Relaxed surfaces of B6Ti12N6O6Ag (P-62m)

Miller indices refer to the conventional cell with roughly a = 5.2 Å, c = 13.4 Å. A slab's termination, or an adsorbate's site, needn't be the most stable one. Unless it was free, the lattice is the bulk crystal's, which may come from another functional.

A (0001) slab (2 Ag, 12 B, 12 N, 12 O and 24 Ti atoms), relaxed in r2SCAN:
62
Lattice="5.1845 0 0 0 8.9798 0 0 0 28.5691" pbc="T T F"
Ag 0.026 0 7.487
O 1.71 0 9.212
O 4.328 1.474 9.202
O 1.727 2.984 9.234
O 4.322 4.49 9.224
O 1.727 5.995 9.234
O 4.328 7.506 9.202
Ti 3.428 0 10.243
Ti 3.458 2.997 10.16
Ti 0.877 4.49 10.164
Ti 3.458 5.983 10.16
Ti 0.867 1.514 10.253
Ti 0.867 7.466 10.253
N 5.178 0 11.398
N 2.596 1.503 11.388
N 5.18 3 11.375
N 2.595 4.49 11.363
N 5.18 5.98 11.375
N 2.596 7.476 11.388
Ti 1.729 2.992 12.647
Ti 4.321 4.49 12.639
Ti 1.729 5.987 12.647
Ti 1.727 0 12.663
Ti 4.317 1.496 12.657
Ti 4.317 7.484 12.657
B 3.455 0 14.293
B 5.184 0 14.292
B 0.863 1.497 14.289
B 2.591 1.497 14.289
B 3.456 2.993 14.28
B 5.184 2.993 14.28
B 0.863 4.49 14.277
B 2.591 4.49 14.277
B 3.456 5.987 14.28
B 5.184 5.987 14.28
B 0.863 7.483 14.289
B 2.591 7.483 14.289
Ti 1.728 0 15.93
Ti 4.322 1.498 15.922
Ti 1.725 2.994 15.912
Ti 4.32 4.49 15.906
Ti 1.725 5.986 15.912
Ti 4.322 7.482 15.922
N 0.002 0 17.206
N 2.587 1.49 17.194
N 0.004 2.986 17.181
N 2.586 4.49 17.171
N 0.004 5.993 17.181
N 2.587 7.49 17.194
Ti 3.459 2.976 18.316
Ti 0.836 4.49 18.326
Ti 3.459 6.004 18.316
Ti 3.47 0 18.405
Ti 0.866 1.493 18.41
Ti 0.866 7.487 18.41
O 1.73 0 19.345
O 4.319 1.505 19.335
O 4.319 7.474 19.335
O 1.736 3.016 19.368
O 4.302 4.49 19.357
O 1.736 5.964 19.368
Ag 2.618 4.49 21.082

A (0001) slab (1 Ag, 6 B, 6 N, 6 O and 12 Ti atoms), relaxed in r2SCAN with the first 15 atoms held:
31
Lattice="5.1845 0 0 -2.5923 4.4899 0 0 0 26.7025" pbc="T T F"
Ti 1.729 0 10.783
Ti -0.865 1.498 10.783
Ti 1.728 2.992 10.783
B 0 0 12.418
B 3.456 0 12.418
B 0.864 1.497 12.418
B 2.592 1.497 12.418
B -1.728 2.993 12.418
B 0 2.993 12.418
Ti 1.729 0 14.053
Ti -0.865 1.498 14.053
Ti 1.728 2.992 14.053
N 0 0 15.317
N 2.592 1.497 15.32
N 0 2.993 15.32
O 1.728 0 7.372
O -0.864 1.497 7.372
O 1.728 2.993 7.372
Ti 3.457 0 8.295
Ti 0.864 1.496 8.295
Ti -1.728 2.994 8.295
N 0 0 9.505
N 2.592 1.497 9.504
N 0 2.993 9.504
Ti 3.443 0 16.478
Ti 0.871 1.508 16.478
Ti -1.721 2.982 16.478
O 1.709 0 17.499
O -0.855 1.48 17.499
O 1.738 3.009 17.499
Ag 0 0 19.307
